Relaxed structures from a DFT study of interstitial O in amorphous In-Ga oxide (In:Ga = 1:2)

They can include metastable forms and reference structures, such as a clean host or a free molecule. Learned potentials proposed many of the starting structures, and made any amorphous part.

A periodic cell (Ga48In24O109, charge -2), relaxed in HSE06:
181
Lattice="13.1812 0 0 0 13.1812 0 0 0 13.1812" pbc="T T T"
O 5.914 10.747 0.041
Ga 8.187 0.576 0.241
O 8.038 8.646 0.219
In 1.318 8.748 0.171
In 3.757 10.867 0.195
O 1.638 1.873 0.544
O 3.037 4.616 0.629
O 7.917 5.32 0.618
In 11.959 6.562 0.934
O 5.219 7.281 0.925
O 8.521 12.094 0.932
Ga 9.676 8.748 0.992
Ga 4.835 0.587 1.062
O 8.694 2.146 1.071
In 7.02 3.469 1.084
O 3.277 12.721 1.078
O 1.695 10.547 1.381
Ga 10.496 11.801 1.413
In 7.232 7.094 1.525
Ga 6.896 11.353 1.505
Ga 0.762 12.114 1.623
O 4.631 2.295 1.751
In 10.727 2.111 1.871
O 12.308 11.307 1.992
O 9.334 7.317 2.08
O 2.189 8.073 2.112
O 10.069 10.107 2.191
Ga 1.257 2.017 2.317
O 12.726 2.792 2.33
Ga 2.417 4.841 2.308
O 12.48 8.04 2.335
O 4.202 10.067 2.269
O 5.721 12.586 2.321
O 11.092 5.207 2.438
O 0.679 5.573 2.445
O 10.444 0.112 2.498
O 7.266 10.045 2.655
In 4.301 7.756 2.786
O 1.063 0.268 2.909
Ga 12.127 9.768 3.012
O 6.625 3.549 3.102
Ga 2.385 9.916 3.113
O 2.341 3.203 3.214
Ga 12.587 4.422 3.183
Ga 0.859 7.467 3.244
O 3.495 5.838 3.385
O 6.269 7.351 3.376
Ga 4.663 11.462 3.404
Ga 9.96 6.26 3.483
In 4.697 2.771 3.726
Ga 8.75 10.159 3.666
O 10.235 2.342 3.897
O 0.673 9.583 3.895
O 2.898 11.634 4.015
O 8.346 5.693 4.146
Ga 9.606 0.361 4.172
O 7.917 1.119 4.219
In 8.161 3.385 4.446
O 3.414 8.879 4.386
O 8.796 8.571 4.619
O 11.248 9.951 4.608
O 8.877 11.728 4.602
Ga 1.723 12.931 4.599
Ga 7.489 7.246 4.706
O 10.969 6.948 4.825
O 5.832 11.514 4.814
O 5.06 1.004 4.897
O 1.153 6.799 4.9
Ga 6.68 0.038 4.965
O 12.348 4.378 4.982
O 4.394 3.974 5.358
In 2.855 5.469 5.361
Ga 11.208 2.956 5.53
O 0.308 12.201 5.486
O 2.389 1.125 5.627
O 12.673 1.757 5.661
Ga 10.486 8.566 5.682
O 9.637 3.948 5.775
O 10.364 0.25 5.902
In 13.052 10.158 5.885
In 12.616 6.263 5.963
Ga 3.138 8.729 6.162
Ga 12.171 0.008 6.333
O 7.216 3.267 6.376
O 6.885 7.595 6.45
Ga 3.99 0.859 6.51
O 3.753 6.983 6.49
O 1.555 4.496 6.611
O 12.166 8.398 6.577
In 9.363 11.704 6.745
O 7.216 12.762 6.743
In 1.055 2.5 6.832
Ga 5.48 3.665 6.809
O 1.681 9.616 6.822
In 5.631 11.123 6.823
O 9.428 9.587 6.934
O 4.514 9.433 7.221
O 11.618 11.346 7.159
Ga 5.398 6.855 7.343
Ga 8.887 3.405 7.378
O 5.013 2.029 7.493
O 10.846 2.826 7.549
O 4.299 12.523 7.506
Ga 7.987 8.715 7.627
O 5.409 5.111 7.895
O 0.067 6.371 7.9
O 10.474 7.044 7.922
O 12.236 0.597 8.095
O 7.136 10.339 8.096
O 8.728 1.696 8.183
In 6.755 1.095 8.266
O 2.014 1.447 8.357
Ga 12.11 7.799 8.45
Ga 1.247 5.018 8.547
Ga 10.435 1.035 8.562
O 0.208 3.446 8.674
O 8.563 4.628 8.738
Ga 1.468 9.923 8.68
O 2.931 4.089 8.878
O 12.85 9.584 8.909
O 9.886 12.387 8.939
Ga 11.639 3.501 9.043
O 8.085 7.598 9.008
Ga 11.621 11.052 9.015
O 1.794 11.718 8.983
O 5.322 7.494 9.081
Ga 4.321 9.04 9.092
Ga 9.585 6.199 9.254
In 0.639 0.235 9.379
O 2.612 8.826 9.487
Ga 6.718 11.169 9.717
In 3.686 12.31 9.657
O 6.599 2.571 9.842
O 4.967 10.604 9.842
O 6.492 12.955 9.848
Ga 2.768 2.426 9.85
O 11.001 4.957 9.859
In 4.412 5.061 9.94
O 4.089 1.124 9.995
O 11.025 2.026 10.124
Ga 7.602 4.021 10.213
O 1.127 5.787 10.231
Ga 6.94 7.053 10.317
O 11.796 7.569 10.332
O 10.645 10.189 10.409
O 12.411 12.204 10.364
O 6.349 5.327 10.581
O 1.378 1.356 11.048
O 8.716 6.375 10.988
In 12.417 5.763 11.148
O 7.86 10.669 11.058
In 9.6 11.889 11.065
In 5.699 1.426 11.306
O 3.32 3.611 11.333
Ga 11.627 8.982 11.429
O 3.745 6.362 11.458
O 6.071 8.229 11.504
O 8.82 3.614 11.62
O 9.012 0.62 11.749
Ga 10.007 2.191 11.651
O 3.064 12.027 11.69
In 2.023 5.306 12.046
O 13.151 9.861 12.111
Ga 12.657 11.632 12.099
O 0.215 4.255 12.282
Ga 6.991 9.611 12.289
In 0.078 2.284 12.448
Ga 9.16 5.329 12.417
Ga 4.523 7.638 12.45
Ga 2.398 0.347 12.613
O 3.998 1.361 12.633
O 5.82 3.317 12.647
O 10.929 5.487 12.723
O 3.276 8.975 12.672
O 10.908 11.771 12.776
O 0.503 6.897 12.887
O 11.273 2.054 13.006
O 6.401 0.546 13.107
Ga 4.01 3.181 13.104
O 11.024 8.352 13.063
O 0.535 12.772 13.08
